Relaxed structures from a DFT study of interstitial H near the interface of amorphous SiO2 on amorphous InGaZnO4

They can include metastable forms and reference structures, such as a clean host or a free molecule. Learned potentials proposed many of the starting structures, and made any amorphous part.

A periodic cell (Ga20HIn20O150Si35Zn20, charge -1), relaxed in r2SCAN:
246
Lattice="11 0 0 0 11 0 0 0 26.3236" pbc="T T T"
O 4.787 10.309 0.03
Si 9.332 10.066 0.115
O 7.641 9.969 0.168
O 9.781 0.544 0.418
O 6.75 1.893 0.395
O 1.552 7.482 0.525
Zn 8.867 2.144 0.633
O 4.663 3.749 0.565
Zn 0.466 5.776 0.623
Ga 6.305 0.162 0.734
O 2.182 2.526 0.733
O 2.14 10.468 0.804
In 5.42 5.797 0.939
O 9.56 6.025 1.005
O 6.676 7.457 1.155
O 10.005 9.03 1.193
Ga 0.918 8.691 1.949
Zn 2.995 3.891 2.01
In 8.66 7.554 1.958
In 1.915 1.011 2.206
O 9.048 3.221 2.207
O 1.064 4.734 2.226
O 6.086 10.776 2.486
O 4.314 5.393 2.675
Zn 4.651 9.373 2.729
O 2.703 8.448 2.837
Ga 10.692 3.606 2.896
O 6.018 2.833 3.147
O 10.937 7.462 3.115
O 0.752 10.243 3.138
O 0.448 1.997 3.321
O 3.532 10.922 3.305
O 3.146 2.531 3.451
Zn 7.879 2.475 3.526
Zn 3.666 6.983 3.742
O 8.184 8.551 3.71
Ga 5.582 4.502 3.779
O 7.045 5.619 3.908
Zn 7.404 10.28 3.907
In 5.046 1.204 4.004
Zn 0.773 5.9 3.989
O 5.154 8.182 4.224
Ga 2.267 9.852 4.163
O 8.589 0.795 4.259
O 10.358 4.507 4.528
In 10.679 0.586 4.68
In 9.972 8.192 4.848
O 2.442 6.126 4.942
Zn 6.841 7.39 4.89
Ga 2.589 2.223 5.199
O 6.109 10.848 5.256
O 1.81 0.555 5.387
O 4.804 4.579 5.441
In 8.389 4.928 5.427
O 7.332 3.1 5.535
O 2.729 8.994 5.689
O 10.753 9.805 5.799
O 4.306 1.926 5.919
O 8.61 6.948 5.864
Zn 4.997 9.292 5.966
O 0.232 6.953 6.091
O 10.183 1.832 6.331
O 1.892 3.588 6.259
Ga 3.204 4.981 6.298
In 7.997 1.226 6.39
Zn 10.902 3.643 6.377
Ga 1.944 7.516 6.5
Ga 5.653 3.456 6.712
O 6.2 7.904 6.902
O 8.269 10.359 7.227
O 9.475 4.742 7.294
In 2.002 10.474 7.264
O 3.164 6.433 7.423
Ga 10.054 6.582 7.525
O 6.182 1.774 7.589
O 6.647 4.85 7.589
O 4.227 10.154 7.574
Ga 4.511 0.973 7.681
Zn 10.102 9.751 7.678
Ga 7.535 8.783 7.842
O 4.033 3.917 7.902
O 2.734 1.303 8.143
O 1.561 8.58 8.115
Zn 5.513 6.56 8.242
O 9.226 8.061 8.285
Zn 10.427 1.634 8.379
O 8.536 2.154 8.436
Ga 2.42 3.063 8.488
O 0.347 10.948 8.527
Ga 7.991 3.976 8.598
O 0.445 6.081 8.732
O 0.572 3.25 8.754
Ga 6.83 1.415 9.406
In 2.294 7.004 9.395
O 4.38 7.657 9.491
O 6.831 9.249 9.48
O 5.016 0.755 9.658
Ga 10.791 4.688 9.717
In 4.754 9.644 9.73
O 6.685 3.232 9.905
Zn 4.913 4.139 9.865
O 8.926 4.931 9.907
Zn 0.917 9.682 10.1
O 3.204 3.071 10.255
O 6.057 5.824 10.318
O 3.361 5.645 10.629
O 2.883 10.196 10.731
O 7.619 0.646 10.874
O 10.226 10.296 10.88
In 3.159 1.177 11.012
H 10.106 7.006 10.994
In 8.243 9.555 11.002
Ga 7.756 5.793 11.139
O 1.575 8.087 11.107
Ga 4.74 6.758 11.287
O 9.706 2.491 11.436
O 0.579 4.806 11.358
Zn 2.404 4.258 11.568
O 7.947 7.488 11.68
Ga 10.525 0.874 11.825
In 7.679 2.593 11.828
O 1.238 1.567 11.953
O 4.796 8.522 12.052
O 5.64 2.52 12.34
In 0.238 6.895 12.317
O 7.587 4.6 12.545
Zn 10.447 3.86 12.613
In 2.735 8.958 12.739
O 7.597 9.605 13.02
O 3.548 1.154 13.105
O 4.56 5.747 13.085
O 2.165 6.864 13.433
O 9.942 0.111 13.455
O 2.484 4.163 13.505
Zn 8.437 7.861 13.534
Si 5.058 1.581 13.566
O 10.176 5.527 13.649
O 10.318 8.396 13.621
Ga 5.776 9.23 13.557
O 5.865 0.185 13.707
O 1.343 10.101 13.773
Zn 7.878 0.27 13.882
In 5.957 4.263 13.886
Si 3.117 5.631 13.915
In 1.831 2.06 13.981
O 8.185 2.148 14.074
Si 10.791 9.864 14.119
O 10.827 2.747 14.164
O 6.589 7.796 14.5
O 4.073 9.227 14.524
O 5.096 2.595 14.796
Si 9.455 2.582 15.014
Si 9.741 5.48 15.199
O 8.64 6.67 15.45
O 3.428 5.676 15.51
O 9.088 4.053 15.601
O 6.358 5.305 15.555
Si 6.989 6.744 15.666
O 10.338 9.994 15.702
O 2.091 2.005 15.965
O 0.035 5.715 16.133
Si 4.049 9.687 16.09
O 9.736 1.548 16.227
O 5.37 10.594 16.307
O 2.738 10.506 16.535
O 7.89 10.787 16.469
Si 9.507 0.001 16.642
Si 3.585 5.13 17.027
Si 2.462 1.003 17.136
O 4.389 3.754 17.085
O 6.661 7.367 17.123
O 4.227 8.45 17.105
Si 6.507 0.191 17.255
O 6.31 1.79 17.405
O 2.082 4.947 17.637
Si 0.573 5.524 17.627
Si 4.957 2.532 17.939
Si 5.251 7.495 17.906
O 3.781 1.425 18.007
O 4.426 6.116 18.012
O 1.268 0.938 18.23
O 9.921 10.761 18.18
O 0.571 7.009 18.289
O 10.585 4.564 18.494
O 6.474 10.538 18.742
Si 10.914 0.713 19.044
O 10.075 2.078 19.291
O 5.36 3.086 19.421
O 5.708 8.088 19.358
O 2.605 8.132 19.609
Si 1.166 7.393 19.724
Si 10.345 3.589 19.759
Si 5.866 9.616 19.914
O 3.127 3.996 20.443
O 4.345 9.991 20.357
O 0.261 0.037 20.465
O 0.17 8.399 20.508
O 1.371 6.042 20.575
O 0.658 3.532 20.689
Si 4.712 3.848 20.668
O 9.121 4.121 20.707
O 5.261 5.365 20.864
Si 3.335 8.845 20.876
Si 1.787 4.582 21.097
Si 0.605 9.732 21.335
O 6.735 9.775 21.262
O 2.177 9.597 21.719
O 4.052 7.672 21.756
O 4.981 3.01 22.025
Si 5.02 6.414 22.072
Si 8.836 3.96 22.291
O 6.492 6.957 22.416
O 7.559 3.013 22.538
O 1.935 4.724 22.694
O 10.826 9.82 22.726
Si 6.755 10.353 22.794
O 6.077 0.822 22.883
O 8.909 8.029 22.853
Si 6.121 2.423 23.001
O 10.171 3.422 23.023
O 8.541 5.401 23.035
O 8.335 10.594 23.124
Si 7.856 6.876 23.233
O 4.388 5.571 23.333
Si 9.44 9.464 23.428
O 6.091 9.343 23.842
Si 2.935 5.073 23.901
O 5.791 2.89 24.518
Si 10.589 3.437 24.596
O 2.378 6.364 24.723
O 0.765 2.355 24.825
O 2.988 3.712 24.792
O 7.58 6.918 24.839
O 9.716 9.396 25.009
O 3.025 0.942 25.119
O 2.849 9.093 25.086
O 10.925 4.93 25.186
Si 2.274 2.381 25.441
O 9.16 3.163 25.352
In 8.722 5.267 25.649
Si 2.76 7.584 25.725
In 6.197 8.456 25.662
Si 3.181 10.491 25.895
Si 5.968 3.211 26.095
O 4.314 7.284 26.209
O 6.896 4.55 26.316

A periodic cell (Ga20HIn20O150Si35Zn20, charge +1), relaxed in r2SCAN:
246
Lattice="11 0 0 0 11 0 0 0 26.3236" pbc="T T T"
O 4.78 10.283 0.047
Si 9.316 10.073 0.133
O 7.627 9.96 0.238
O 9.778 0.545 0.438
O 6.74 1.883 0.357
O 4.671 3.727 0.539
O 1.573 7.48 0.519
Zn 8.854 2.145 0.589
Zn 0.465 5.796 0.604
Ga 6.283 0.164 0.745
O 2.188 2.512 0.751
O 2.133 10.438 0.823
In 5.42 5.77 0.898
O 9.556 6.024 1.004
O 6.652 7.442 1.147
O 10.019 9.035 1.192
In 8.631 7.572 1.901
Ga 0.933 8.726 1.909
Zn 3.011 3.889 1.994
In 1.9 1.007 2.213
O 9.062 3.234 2.169
O 1.072 4.736 2.206
O 6.039 10.813 2.511
O 4.318 5.404 2.666
Zn 4.611 9.401 2.729
O 2.725 8.47 2.844
Ga 10.699 3.615 2.866
O 10.982 7.478 3.093
O 0.742 10.262 3.141
O 6.012 2.856 3.181
O 0.465 2.028 3.359
Zn 7.867 2.49 3.447
O 3.501 10.95 3.368
O 3.148 2.563 3.475
Zn 3.682 6.998 3.738
O 8.164 8.57 3.666
Ga 5.57 4.529 3.792
O 7.033 5.644 3.895
Zn 0.815 5.908 3.907
Zn 7.405 10.31 3.87
In 5.026 1.234 4.031
O 8.555 0.852 4.237
Ga 2.236 9.848 4.173
O 5.144 8.237 4.279
O 10.375 4.524 4.511
In 10.634 0.627 4.682
In 9.956 8.168 4.783
O 2.434 6.143 4.933
Zn 6.841 7.424 4.861
Ga 2.542 2.228 5.191
O 6.175 10.926 5.302
O 1.733 0.586 5.444
In 8.424 4.958 5.359
O 4.797 4.626 5.47
O 7.29 3.197 5.611
O 2.656 9.019 5.721
O 10.586 9.832 5.739
O 8.575 6.972 5.846
O 4.243 1.916 5.942
Zn 5.037 9.335 5.987
O 0.184 6.973 6.1
O 10.065 1.881 6.342
O 1.866 3.581 6.326
Zn 10.853 3.665 6.349
Ga 3.177 5.013 6.291
In 7.884 1.255 6.357
Ga 1.88 7.534 6.503
Ga 5.669 3.564 6.758
O 6.229 7.987 6.974
O 9.432 4.79 7.305
In 2.02 10.497 7.287
O 3.016 6.418 7.449
Ga 10.022 6.623 7.532
O 8.204 10.534 7.469
O 6.148 1.904 7.644
Zn 10.057 9.82 7.599
O 4.239 10.201 7.564
Ga 4.516 1.024 7.668
O 6.58 4.922 7.776
O 4.005 3.937 7.909
Ga 7.541 8.872 7.905
O 1.509 8.613 8.14
O 2.737 1.314 8.271
O 9.227 8.126 8.287
Zn 10.323 1.664 8.356
Ga 2.364 3.11 8.41
Zn 5.699 6.663 8.382
O 0.302 0.013 8.452
O 8.467 2.256 8.569
Ga 7.997 4.067 8.651
O 0.53 3.25 8.783
O 0.385 6.161 8.813
In 2.304 7.017 9.399
Ga 6.802 1.562 9.481
O 4.364 7.698 9.473
O 6.864 9.185 9.61
O 5.027 0.779 9.651
Ga 10.832 4.689 9.725
In 4.775 9.685 9.743
Zn 4.813 4.171 9.807
Zn 0.799 9.625 9.921
O 8.991 4.952 9.955
O 6.574 3.351 10.108
O 3.068 3.118 10.26
O 6.352 6.269 10.425
O 2.705 10.114 10.47
O 3.551 5.623 10.584
In 2.974 1.13 10.689
O 10.254 10.409 10.863
O 7.521 0.779 11.013
In 8.303 9.747 10.963
Ga 7.996 5.988 11.145
O 1.367 8.047 11.09
Ga 4.817 6.889 11.277
O 0.62 4.971 11.388
O 9.688 2.548 11.52
Zn 2.478 4.357 11.622
O 9.027 7.384 11.71
Ga 10.524 0.947 11.864
O 4.786 8.737 11.931
In 7.615 2.686 12.018
O 1.291 1.533 12.054
In 0.166 6.958 12.381
O 3.796 0.43 12.499
O 7.782 4.741 12.531
Zn 10.645 3.808 12.646
In 2.728 9.212 12.576
O 5.609 2.557 12.869
O 7.572 9.509 12.901
O 4.598 6.273 13.068
Si 4.859 1.192 13.433
H 7.275 4.939 13.355
O 9.919 0.064 13.46
O 2.861 4.465 13.534
O 2.106 7.163 13.497
Ga 5.725 9.193 13.528
Zn 8.52 7.942 13.594
O 10.344 5.485 13.661
O 10.432 8.42 13.767
O 5.942 0.099 13.905
Zn 7.908 0.201 13.87
Si 3.212 6.069 13.875
O 1.366 10.284 13.87
In 1.776 1.487 14.134
O 8.232 2.092 14.083
O 10.903 2.638 14.174
Si 10.813 9.913 14.218
In 4.807 3.853 14.428
O 6.567 7.75 14.398
O 4.031 9.239 14.505
O 3.922 1.909 14.584
O 6.411 5.04 14.853
Si 9.508 2.535 15.011
Si 9.761 5.45 15.161
O 8.532 6.538 15.242
Si 6.865 6.494 15.374
O 3.579 5.872 15.497
O 9.153 4.019 15.56
O 10.36 10.048 15.778
O 1.636 1.738 16.129
Si 4.028 9.592 16.1
O 10.936 5.829 16.176
O 9.698 1.564 16.285
O 5.363 10.44 16.403
O 7.877 10.791 16.459
O 2.75 10.412 16.626
Si 9.483 0.029 16.714
O 4.395 3.79 16.75
O 6.472 6.846 16.896
Si 3.523 5.195 16.987
O 4.204 8.265 16.993
Si 6.487 0.188 17.237
O 6.176 1.795 17.195
Si 2.329 0.865 17.256
O 2.024 4.888 17.471
Si 0.525 5.522 17.63
Si 4.875 2.571 17.799
Si 5.24 7.354 17.821
O 3.659 1.545 17.929
O 4.328 6.029 18.109
O 9.861 10.745 18.246
O 0.613 6.979 18.317
O 1.315 0.674 18.501
O 10.583 4.53 18.488
O 6.521 10.674 18.77
O 5.875 8.111 19.112
Si 10.86 0.633 19.177
O 5.293 3.249 19.201
O 10.091 2.052 19.29
O 2.637 8.084 19.599
Si 10.354 3.561 19.768
Si 1.199 7.358 19.757
Si 5.932 9.595 19.829
O 4.393 9.924 20.221
O 3.138 3.965 20.441
O 0.215 8.366 20.542
Si 4.732 3.876 20.585
O 1.397 5.998 20.587
O 0.058 10.987 20.634
O 0.681 3.488 20.67
O 9.143 4.112 20.712
O 5.258 5.393 20.812
Si 3.367 8.844 20.834
Si 1.797 4.535 21.112
O 6.751 9.681 21.209
Si 0.618 9.689 21.404
O 2.225 9.653 21.646
O 4.102 7.694 21.729
O 5.108 2.967 21.861
Si 5.027 6.404 22.058
Si 8.874 3.944 22.303
O 6.501 6.915 22.422
O 7.626 2.968 22.551
O 1.925 4.663 22.706
Si 6.824 10.314 22.727
O 6.135 0.781 22.79
O 8.928 7.985 22.849
O 10.937 9.665 22.848
Si 6.168 2.381 22.934
O 10.227 3.428 23.014
O 8.418 10.556 22.995
O 8.55 5.371 23.058
Si 7.865 6.851 23.243
O 4.37 5.537 23.286
Si 9.469 9.413 23.43
O 6.185 9.342 23.826
Si 2.929 5.051 23.898
O 5.765 2.838 24.446
Si 10.613 3.432 24.594
O 2.378 6.358 24.696
O 0.775 2.34 24.844
O 2.993 3.703 24.808
O 7.588 6.912 24.846
O 9.633 9.389 25.023
O 3.03 0.928 25.145
O 2.85 9.087 25.077
O 10.941 4.922 25.194
O 9.17 3.158 25.323
Si 2.281 2.37 25.455
In 8.731 5.253 25.638
In 6.206 8.453 25.648
Si 2.769 7.572 25.703
Si 3.176 10.472 25.904
Si 5.955 3.189 26.024
O 6.881 4.532 26.231
O 4.324 7.265 26.169

A periodic cell (Ga20HIn20O150Si35Zn20, net moment 1 μB), relaxed in r2SCAN:
246
Lattice="11 0 0 0 11 0 0 0 26.3236" pbc="T T T"
O 4.75 10.304 0.043
Si 9.32 10.088 0.102
O 7.628 9.993 0.154
O 9.781 0.554 0.449
O 6.733 1.911 0.411
O 1.538 7.491 0.499
Zn 8.843 2.143 0.623
O 4.639 3.758 0.58
Zn 0.466 5.789 0.572
Ga 6.278 0.174 0.706
O 2.146 2.524 0.712
O 2.094 10.451 0.786
In 5.405 5.814 0.936
O 9.566 6.014 1.008
O 6.67 7.468 1.144
O 9.991 9.031 1.163
In 8.652 7.555 1.936
Ga 0.883 8.728 1.893
Zn 2.989 3.901 1.96
In 1.862 1.022 2.169
O 9.035 3.258 2.175
O 1.065 4.759 2.194
O 6.027 10.818 2.464
Zn 4.574 9.412 2.635
O 4.271 5.435 2.668
O 2.645 8.476 2.816
Ga 10.676 3.651 2.856
O 5.985 2.893 3.149
O 10.914 7.496 3.094
O 0.691 10.277 3.117
O 0.452 2.062 3.336
O 3.476 10.949 3.294
O 3.131 2.553 3.407
Zn 7.837 2.53 3.466
Zn 3.628 7.024 3.714
O 8.151 8.576 3.685
Ga 5.535 4.555 3.775
Zn 7.373 10.315 3.821
O 6.995 5.684 3.887
Zn 0.787 5.937 3.892
In 4.992 1.252 3.961
Ga 2.212 9.871 4.129
O 8.535 0.85 4.195
O 5.091 8.267 4.179
O 10.336 4.577 4.486
In 10.614 0.625 4.625
Zn 6.797 7.46 4.815
In 9.949 8.208 4.817
O 2.392 6.185 4.948
Ga 2.49 2.239 5.119
O 6.132 10.941 5.232
O 1.719 0.576 5.37
O 4.74 4.624 5.439
In 8.378 4.995 5.353
O 7.272 3.197 5.568
O 2.621 9.044 5.688
O 10.553 9.879 5.793
O 4.192 1.928 5.882
O 8.581 7.004 5.895
Zn 4.982 9.388 5.876
O 0.199 7.036 6.143
O 1.806 3.595 6.209
In 7.893 1.239 6.296
O 10.088 1.87 6.286
Zn 10.822 3.673 6.293
Ga 3.108 4.968 6.256
Ga 1.922 7.545 6.501
Ga 5.599 3.518 6.702
O 6.14 7.969 6.799
In 1.917 10.506 7.229
O 9.411 4.8 7.286
O 3.156 6.436 7.41
O 6.081 1.815 7.521
Ga 9.988 6.651 7.518
O 4.205 10.155 7.527
O 8.055 10.501 7.478
Ga 4.433 0.981 7.591
Zn 9.938 9.88 7.64
O 6.495 4.945 7.652
Ga 7.453 8.762 7.823
O 3.945 3.933 7.895
Zn 5.26 6.593 7.929
O 2.697 1.273 8.213
O 1.623 8.611 8.193
Zn 10.343 1.685 8.311
O 9.177 8.144 8.319
O 8.456 2.242 8.381
Ga 2.389 3.047 8.508
Ga 7.925 4.062 8.518
O 0.262 10.987 8.48
O 0.548 3.249 8.762
O 0.362 6.146 8.79
Ga 6.794 1.397 9.238
In 2.278 6.95 9.414
O 4.405 7.57 9.465
O 6.787 8.992 9.542
O 5.007 0.706 9.64
Ga 10.753 4.665 9.67
In 4.732 9.6 9.652
O 6.579 3.233 9.831
Zn 4.863 4.191 9.899
O 8.905 4.829 9.919
Zn 0.947 9.625 9.965
O 3.149 3.073 10.291
O 7.665 0.622 10.665
O 3.426 5.614 10.688
In 8.378 9.586 10.716
O 2.854 10.107 10.733
O 6.235 5.814 10.788
In 3.186 1.122 10.948
O 10.343 10.23 10.908
O 1.399 7.981 11.113
Ga 7.972 5.723 11.312
Ga 4.792 6.794 11.261
O 9.8 2.39 11.41
O 0.438 4.924 11.375
In 7.759 2.586 11.498
Zn 2.287 4.275 11.556
O 8.989 7.197 11.692
Ga 10.646 0.816 11.821
O 1.327 1.535 11.978
O 4.761 8.524 12.016
In 0.135 6.887 12.371
O 5.954 2.544 12.521
Zn 10.258 3.876 12.627
O 8.085 4.377 12.621
O 7.574 9.485 12.645
In 2.692 8.911 12.717
O 3.689 1.256 13.04
O 4.481 5.967 13.239
O 9.965 0.073 13.453
O 2.471 4.206 13.491
O 2.083 6.891 13.491
Zn 8.529 7.994 13.46
Ga 5.778 9.233 13.457
O 5.98 0.113 13.61
Zn 7.961 0.175 13.584
Si 5.194 1.542 13.577
O 10.394 8.399 13.716
O 10.282 5.535 13.752
O 1.393 10.141 13.78
H 5.248 5.854 13.878
In 1.921 2.092 13.951
Si 3.014 5.663 14.004
O 8.26 2.001 14.235
O 10.873 2.742 14.155
Si 10.861 9.88 14.173
In 6.84 3.644 14.318
O 6.798 7.981 14.498
O 4.126 9.235 14.489
O 5.299 2.384 14.932
O 6.283 5.468 14.986
Si 9.584 2.488 15.074
Si 9.774 5.439 15.259
O 9.017 3.989 15.533
O 3.326 5.666 15.591
O 8.649 6.575 15.559
Si 7.022 6.769 15.561
O 10.409 10.013 15.74
O 2.167 2.053 15.931
Si 4.116 9.713 16.054
O 0.048 5.555 16.212
O 9.888 1.539 16.33
O 5.455 10.596 16.282
O 2.81 10.551 16.481
O 7.974 10.797 16.562
Si 9.581 10.985 16.722
O 6.549 7.146 17.041
Si 2.517 1.037 17.102
O 4.513 3.807 17.075
Si 3.545 5.088 17.09
O 4.252 8.461 17.057
Si 6.559 0.203 17.273
O 6.38 1.81 17.43
O 2.073 4.792 17.716
Si 0.584 5.428 17.714
Si 5.015 2.55 17.946
Si 5.202 7.463 17.888
O 3.829 1.461 17.976
O 4.308 6.137 18.067
O 1.315 0.971 18.183
O 10.027 10.701 18.238
O 0.613 6.944 18.291
O 10.554 4.513 18.56
O 6.459 10.557 18.754
Si 0.012 0.694 19.068
O 10.117 2.018 19.334
O 5.752 8.081 19.288
O 5.379 3.086 19.436
O 2.619 8.095 19.617
Si 1.174 7.369 19.733
Si 10.342 3.529 19.825
Si 5.869 9.596 19.903
O 4.343 9.943 20.345
O 3.136 4.011 20.428
O 0.434 0.033 20.467
O 0.183 8.401 20.488
O 1.345 6.02 20.592
O 0.668 3.502 20.732
Si 4.712 3.832 20.686
O 9.091 4.051 20.727
O 5.301 5.33 20.891
Si 3.352 8.793 20.892
Si 1.795 4.567 21.111
Si 0.651 9.708 21.346
O 6.731 9.738 21.251
O 4.087 7.624 21.748
O 2.204 9.509 21.771
O 4.937 2.976 22.036
Si 5.056 6.38 22.097
Si 8.806 3.936 22.315
O 6.517 6.948 22.429
O 7.51 3.024 22.576
O 1.961 4.713 22.699
O 10.825 9.838 22.702
O 8.932 8.03 22.848
Si 6.749 10.337 22.778
O 6.061 0.801 22.859
Si 6.08 2.397 23.015
O 10.146 3.384 23.022
O 8.559 5.395 23.033
O 8.328 10.593 23.092
Si 7.887 6.873 23.24
O 4.415 5.547 23.359
Si 9.443 9.476 23.41
O 6.086 9.337 23.834
Si 2.952 5.059 23.912
O 5.732 2.838 24.534
Si 10.574 3.423 24.59
O 2.383 6.352 24.717
O 0.75 2.339 24.804
O 2.984 3.697 24.796
O 7.613 6.928 24.843
O 9.716 9.442 24.991
O 3.004 0.93 25.109
O 2.833 9.089 25.062
O 10.917 4.918 25.165
Si 2.254 2.369 25.422
O 9.145 3.158 25.35
In 6.2 8.451 25.649
In 8.712 5.255 25.66
Si 2.753 7.585 25.708
Si 3.151 10.481 25.881
Si 5.934 3.214 26.096
O 4.304 7.298 26.202
O 6.857 4.561 26.274

A periodic cell (Ga20HIn20O150Si35Zn20, charge -1), relaxed in r2SCAN:
246
Lattice="11 0 0 0 11 0 0 0 26.3236" pbc="T T T"
O 4.769 10.318 0.004
O 7.632 9.996 0.144
Si 9.322 10.074 0.106
O 9.794 0.544 0.421
O 6.747 1.91 0.404
O 1.533 7.497 0.49
Zn 8.856 2.13 0.628
O 4.64 3.743 0.578
Zn 0.476 5.785 0.577
Ga 6.283 0.175 0.706
O 2.141 2.528 0.707
O 2.12 10.471 0.778
In 5.4 5.812 0.948
O 9.581 6.008 1.018
O 6.683 7.456 1.139
O 9.982 9.022 1.173
Ga 0.868 8.709 1.914
Zn 2.981 3.903 1.968
In 8.654 7.533 1.97
In 1.867 1.022 2.172
O 9.03 3.26 2.166
O 1.064 4.758 2.196
O 6.026 10.81 2.458
Zn 4.575 9.403 2.645
O 4.257 5.426 2.67
O 2.627 8.467 2.818
Ga 10.67 3.649 2.855
O 5.982 2.895 3.143
O 10.897 7.487 3.108
O 0.688 10.274 3.111
O 0.439 2.054 3.323
O 3.478 10.939 3.296
O 3.123 2.544 3.405
Zn 7.836 2.534 3.471
Zn 3.616 7.017 3.717
O 8.146 8.571 3.708
Ga 5.534 4.556 3.777
Zn 7.369 10.311 3.824
O 6.996 5.687 3.885
Zn 0.777 5.929 3.908
In 4.992 1.25 3.96
Ga 2.206 9.868 4.131
O 8.533 0.847 4.187
O 5.081 8.257 4.178
O 10.334 4.569 4.49
In 10.609 0.62 4.625
Zn 6.787 7.455 4.827
In 9.942 8.206 4.844
O 2.386 6.18 4.956
Ga 2.487 2.237 5.121
O 6.126 10.936 5.231
O 1.716 0.573 5.363
O 4.737 4.621 5.44
In 8.375 4.995 5.362
O 7.268 3.191 5.567
O 2.617 9.038 5.691
O 10.576 9.877 5.809
O 4.188 1.926 5.879
O 8.576 7.002 5.928
Zn 4.972 9.383 5.875
O 1.802 3.588 6.218
O 0.195 7.026 6.161
In 7.886 1.229 6.294
O 10.082 1.861 6.29
Zn 10.816 3.666 6.299
Ga 3.105 4.962 6.261
Ga 1.92 7.54 6.51
Ga 5.6 3.513 6.702
O 6.128 7.963 6.796
In 1.9 10.502 7.227
O 9.409 4.792 7.302
O 3.153 6.428 7.418
O 6.076 1.805 7.521
Ga 9.981 6.647 7.537
O 4.197 10.152 7.526
O 8.05 10.491 7.478
Ga 4.425 0.978 7.585
Zn 9.931 9.876 7.649
O 6.495 4.939 7.654
Ga 7.449 8.749 7.818
O 3.944 3.923 7.901
Zn 5.258 6.583 7.927
O 2.691 1.266 8.212
O 1.627 8.605 8.206
Zn 10.336 1.677 8.315
O 9.172 8.143 8.348
O 8.45 2.233 8.393
Ga 2.381 3.04 8.509
Ga 7.925 4.056 8.518
O 0.257 10.981 8.497
O 0.541 3.237 8.773
O 0.351 6.144 8.816
Ga 6.786 1.388 9.239
In 2.28 6.934 9.423
O 4.405 7.559 9.472
O 6.776 8.988 9.537
O 5.002 0.702 9.646
In 4.724 9.595 9.634
Ga 10.754 4.652 9.683
O 6.566 3.227 9.832
Zn 4.85 4.185 9.882
O 8.903 4.792 9.945
Zn 0.952 9.612 9.967
O 3.141 3.063 10.296
O 7.666 0.621 10.672
O 3.439 5.603 10.706
In 8.384 9.585 10.687
O 2.859 10.096 10.747
O 6.252 5.813 10.806
O 10.354 10.211 10.931
In 3.195 1.112 10.953
O 1.408 7.967 11.128
Ga 7.984 5.715 11.326
Ga 4.806 6.79 11.257
O 9.807 2.371 11.441
O 0.443 4.906 11.392
In 7.768 2.598 11.477
Zn 2.293 4.265 11.565
O 9.015 7.177 11.701
Ga 10.66 0.798 11.831
O 1.338 1.521 11.998
O 4.768 8.508 12.035
In 0.145 6.872 12.379
O 5.979 2.525 12.538
Zn 10.268 3.859 12.645
O 8.095 4.365 12.639
O 7.579 9.48 12.628
In 2.7 8.9 12.714
O 3.705 1.245 13.053
O 4.493 5.949 13.26
Zn 8.544 8.002 13.441
O 9.98 0.061 13.474
Zn 7.976 0.18 13.543
O 2.479 4.194 13.507
O 2.091 6.878 13.51
Ga 5.795 9.221 13.457
O 5.996 0.1 13.634
Si 5.209 1.53 13.59
O 10.405 8.385 13.736
O 10.288 5.521 13.768
O 1.41 10.123 13.806
H 5.256 5.842 13.899
In 1.935 2.082 13.961
Si 3.025 5.652 14.015
O 10.887 2.73 14.18
Si 10.875 9.865 14.188
O 8.27 1.984 14.269
In 6.853 3.633 14.318
O 6.832 7.969 14.501
O 4.149 9.22 14.506
O 5.309 2.376 14.945
O 6.306 5.455 15.014
Si 9.596 2.474 15.095
Si 9.79 5.424 15.276
O 9.038 3.975 15.562
O 3.335 5.658 15.606
O 8.672 6.558 15.602
Si 7.049 6.761 15.57
O 10.427 9.998 15.76
O 2.183 2.049 15.946
Si 4.133 9.705 16.063
O 0.076 5.541 16.216
O 5.47 10.588 16.301
O 9.906 1.525 16.354
O 2.828 10.546 16.492
O 7.992 10.781 16.594
Si 9.599 10.97 16.737
O 6.564 7.157 17.045
Si 2.536 1.03 17.11
O 4.527 3.801 17.088
Si 3.563 5.083 17.102
O 4.259 8.459 17.079
Si 6.576 0.196 17.286
O 6.4 1.804 17.441
O 2.093 4.793 17.74
Si 0.602 5.421 17.72
Si 5.219 7.461 17.895
O 3.848 1.453 17.987
Si 5.033 2.542 17.953
O 4.332 6.131 18.077
O 1.34 0.96 18.2
O 0.619 6.94 18.294
O 10.052 10.685 18.254
O 10.57 4.506 18.564
O 6.468 10.559 18.772
Si 0.033 0.683 19.078
O 10.137 2.007 19.338
O 5.768 8.076 19.298
O 5.395 3.077 19.445
O 2.626 8.095 19.619
Si 1.182 7.367 19.735
Si 10.356 3.519 19.826
Si 5.883 9.589 19.913
O 3.148 4.009 20.429
O 4.357 9.933 20.358
O 0.452 0.029 20.482
O 0.193 8.398 20.493
O 1.355 6.016 20.59
O 0.682 3.499 20.736
Si 4.723 3.823 20.693
O 9.098 4.033 20.718
O 5.318 5.318 20.9
Si 3.363 8.783 20.897
Si 1.807 4.566 21.113
O 6.751 9.733 21.256
Si 0.663 9.7 21.358
O 4.093 7.608 21.745
O 2.216 9.498 21.779
O 4.938 2.961 22.039
Si 5.068 6.371 22.103
Si 8.809 3.931 22.309
O 6.525 6.948 22.427
O 7.511 3.021 22.568
O 1.973 4.718 22.698
O 10.838 9.827 22.713
O 8.94 8.027 22.837
Si 6.766 10.33 22.785
O 6.076 0.793 22.857
Si 6.086 2.389 23.02
O 10.147 3.379 23.018
O 8.566 5.396 23.001
O 8.345 10.589 23.096
Si 7.899 6.868 23.236
O 4.425 5.542 23.362
Si 9.453 9.465 23.418
O 6.105 9.323 23.831
Si 2.956 5.069 23.917
O 5.735 2.83 24.534
Si 10.577 3.426 24.588
O 2.387 6.372 24.7
O 0.757 2.345 24.79
O 2.984 3.71 24.799
O 7.631 6.918 24.837
O 9.72 9.415 24.996
O 3.011 0.943 25.09
O 2.836 9.101 25.055
O 10.921 4.922 25.156
Si 2.257 2.376 25.422
O 9.152 3.156 25.351
In 8.714 5.25 25.685
Si 2.753 7.598 25.707
In 6.208 8.448 25.658
Si 3.164 10.495 25.87
Si 5.938 3.209 26.098
O 4.302 7.302 26.201
O 6.851 4.563 26.261
